Relaxed crystal structures

KNbWO6 (Pnma), relaxed in r2SCAN:
{"group": "Pnma", "cell": {"a": 7.526, "b": 7.365, "c": 10.159}, "sites": [["K", "4c", 0.1207, 0.25, 0.6631], ["Nb", "4a", 0, 0, 0], ["W", "4c", 0.2915, 0.25, 0.2357], ["O", "4c", -0.0124, 0.25, 0.9319], ["O", "4c", 0.0133, 0.25, 0.3211], ["O", "8d", 0.1928, 0.0716, 0.1221], ["O", "8d", 0.8236, 0.0669, 0.1359]]}

KNbMoO6 (Cc), relaxed in r2SCAN:
{"group": "Ia", "cell": {"a": 7.286, "b": 9.602, "c": 8.311, "beta": 89.93}, "sites": [["K", "4a", 0.252, 0.6543, 0.137], ["Nb", "4a", -0.0002, -0.0212, -0.0106], ["Mo", "4a", 0.2264, 0.2245, 0.2846], ["O", "4a", 0.2516, 0.9249, -0.0184], ["O", "4a", 0.2287, 0.3663, -0.0379], ["O", "4a", 0.0672, 0.1306, 0.1559], ["O", "4a", 0.4243, 0.1407, 0.1555], ["O", "4a", 0.0692, 0.1312, 0.8172], ["O", "4a", 0.4242, 0.139, 0.8167]]}

KNbWO6 (P1), relaxed in r2SCAN:
{"group": "P1", "cell": {"a": 7.321, "b": 7.341, "c": 14.752, "alpha": 59.72, "beta": 61.1, "gamma": 60.6}, "sites": [["K", "1a", 0.225, 0.425, 0.2125], ["K", "1a", 0.4641, 0.6555, 0.3652], ["K", "1a", 0.0963, 0.5199, 0.6839], ["K", "1a", 0.3936, 0.7643, 0.7953], ["Nb", "1a", 0.9145, 0.0543, -0.0304], ["Nb", "1a", 0.9125, 0.0688, 0.4689], ["Nb", "1a", 0.3836, 0.0954, 0.4735], ["Nb", "1a", 0.8965, 0.6015, 0.447], ["W", "1a", 0.3816, 0.108, -0.0352], ["W", "1a", 0.8788, 0.5975, -0.0482], ["W", "1a", 0.8833, 0.108, 0.2161], ["W", "1a", 0.8838, 0.113, 0.7121], ["O", "1a", 0.2316, 1.0211, 0.9257], ["O", "1a", 0.2234, 1.0321, 0.4228], ["O", "1a", 0.8559, 0.3972, 0.9213], ["O", "1a", 0.8547, 0.4, 0.4203], ["O", "1a", 0.8576, 1.0233, 0.112], ["O", "1a", 0.858, 1.012, 0.6198], ["O", "1a", 0.2253, 0.3997, 0.9202], ["O", "1a", 0.2215, 0.4038, 0.4236], ["O", "1a", 0.2251, 1.0347, 0.1075], ["O", "1a", 0.2134, 1.0226, 0.622], ["O", "1a", 0.8637, 0.3911, 0.1022], ["O", "1a", 0.8468, 0.3959, 0.6148], ["O", "1a", 0.6057, 0.135, -0.0186], ["O", "1a", 0.6058, 0.1513, 0.4829], ["O", "1a", -0.022, 0.7575, -0.0138], ["O", "1a", -0.0161, 0.7682, 0.4868], ["O", "1a", -0.0227, 0.1387, 0.7996], ["O", "1a", -0.026, 0.1538, 0.2948], ["O", "1a", 0.597, 0.7713, -0.0149], ["O", "1a", 0.5985, 0.7809, 0.4804], ["O", "1a", 0.6013, 0.1446, 0.8016], ["O", "1a", 0.5989, 0.1669, 0.292], ["O", "1a", -0.0343, 0.7747, 0.805], ["O", "1a", -0.0296, 0.7931, 0.2922]]}

KNbWO6 (Ima2), relaxed in HSE06:
{"group": "Ima2", "cell": {"a": 7.304, "b": 10.161, "c": 7.616}, "sites": [["K", "4b", 0.25, 0.658, 0.135], ["Nb", "4a", 0, 0, 0.0242], ["W", "4b", 0.25, 0.2477, 0.2953], ["O", "4b", 0.25, 0.934, -0.0027], ["O", "4b", 0.25, 0.3199, 0.0067], ["O", "8c", 0.0702, 0.1296, 0.1879], ["O", "8c", 0.0676, 0.1303, 0.8221]]}

KNbTeO6 (Pnma), relaxed in r2SCAN:
{"group": "Pnma", "cell": {"a": 7.214, "b": 7.328, "c": 10.284}, "sites": [["K", "4c", 0.0512, 0.25, 0.6272], ["Nb", "4a", 0, 0, 0], ["Te", "4c", 0.2536, 0.25, 0.2481], ["O", "4c", -0.0072, 0.25, 0.9354], ["O", "4c", 0.0046, 0.25, 0.3212], ["O", "8d", 0.1993, 0.0645, 0.1249], ["O", "8d", 0.8085, 0.0623, 0.1306]]}

K3Nb3W2O15 (Cmm2), relaxed in r2SCAN:
{"group": "Cmm2", "cell": {"a": 17.656, "b": 17.544, "c": 3.991}, "sites": [["K", "4c", 0.25, 0.25, 0.0224], ["K", "4d", 0.3286, 0, 0.0316], ["K", "4e", 0, 0.1709, 0.02], ["Nb", "2a", 0, 0, 0.5362], ["Nb", "2b", 0, 0.5, 0.553], ["Nb", "8f", 0.1051, 0.3184, 0.5356], ["W", "8f", 0.1821, 0.1076, 0.55], ["O", "8f", 0.0795, 0.0788, 0.4875], ["O", "8f", 0.0796, 0.4223, 0.4955], ["O", "8f", 0.1484, 0.2092, 0.499], ["O", "8f", 0.2824, 0.1405, 0.4941], ["O", "4d", 0.2097, 0, 0.4986], ["O", "4e", 0, 0.2841, 0.4998], ["O", "2a", 0, 0, -0.0097], ["O", "2b", 0, 0.5, 0.0046], ["O", "8f", 0.1111, 0.3118, -0.0053], ["O", "8f", 0.1836, 0.1054, -0.0048]]}

KNbMoO6 (P1), relaxed in r2SCAN:
{"group": "P1", "cell": {"a": 7.3, "b": 7.317, "c": 14.73, "alpha": 60.16, "beta": 62.3, "gamma": 60.93}, "sites": [["K", "1a", 0.225, 0.425, 0.2125], ["K", "1a", 0.4751, 0.6496, 0.3682], ["K", "1a", 0.116, 0.509, 0.682], ["K", "1a", 0.41, 0.7519, 0.7959], ["Nb", "1a", 0.9487, 0.0306, 0.971], ["Nb", "1a", 0.9253, 0.0664, 0.4706], ["Nb", "1a", 0.3958, 0.0839, 0.4778], ["Nb", "1a", 0.919, 0.6042, 0.4407], ["Mo", "1a", 0.4006, 0.0993, 0.9702], ["Mo", "1a", 0.8964, 0.5912, 0.9454], ["Mo", "1a", 0.8875, 0.1136, 0.216], ["Mo", "1a", 0.8936, 0.1187, 0.711], ["O", "1a", 0.2557, 0.0044, 0.9279], ["O", "1a", 0.2382, 0.0274, 0.4226], ["O", "1a", 0.88, 0.3803, 0.9212], ["O", "1a", 0.871, 0.3949, 0.4199], ["O", "1a", 0.8831, 0.0066, 0.1116], ["O", "1a", 0.8795, 0.0053, 0.6193], ["O", "1a", 0.2503, 0.3855, 0.9205], ["O", "1a", 0.2352, 0.3966, 0.4263], ["O", "1a", 0.256, 0.0231, 0.1083], ["O", "1a", 0.2362, 0.0131, 0.6227], ["O", "1a", 0.8877, 0.3759, 0.1011], ["O", "1a", 0.8644, 0.3938, 0.6151], ["O", "1a", 0.6341, 0.1186, 0.9784], ["O", "1a", 0.6241, 0.1468, 0.4807], ["O", "1a", 1.0026, 0.7386, 0.987], ["O", "1a", 1.001, 0.7636, 0.487], ["O", "1a", 0.9994, 0.1232, 0.7999], ["O", "1a", 0.9844, 0.1479, 0.2957], ["O", "1a", 0.621, 0.7557, 0.9825], ["O", "1a", 0.6181, 0.7775, 0.478], ["O", "1a", 0.6232, 0.1394, 0.7968], ["O", "1a", 0.61, 0.1689, 0.2872], ["O", "1a", 0.9843, 0.7599, 0.8052], ["O", "1a", 0.9863, 0.7893, 0.2911]]}

KNbWO6 (Cc), relaxed in r2SCAN:
{"group": "Ia", "cell": {"a": 7.35, "b": 10.166, "c": 7.595, "beta": 90.66}, "sites": [["K", "4a", 0.251, 0.6591, 0.135], ["Nb", "4a", 0.0118, -0.0126, 0.0164], ["W", "4a", 0.2426, 0.2452, 0.2908], ["O", "4a", 0.2565, 0.9309, -0.0015], ["O", "4a", 0.2475, 0.3199, 0.0061], ["O", "4a", 0.0749, 0.1279, 0.1858], ["O", "4a", 0.4362, 0.1331, 0.1886], ["O", "4a", 0.0708, 0.1267, 0.8187], ["O", "4a", 0.4331, 0.1304, 0.8206]]}
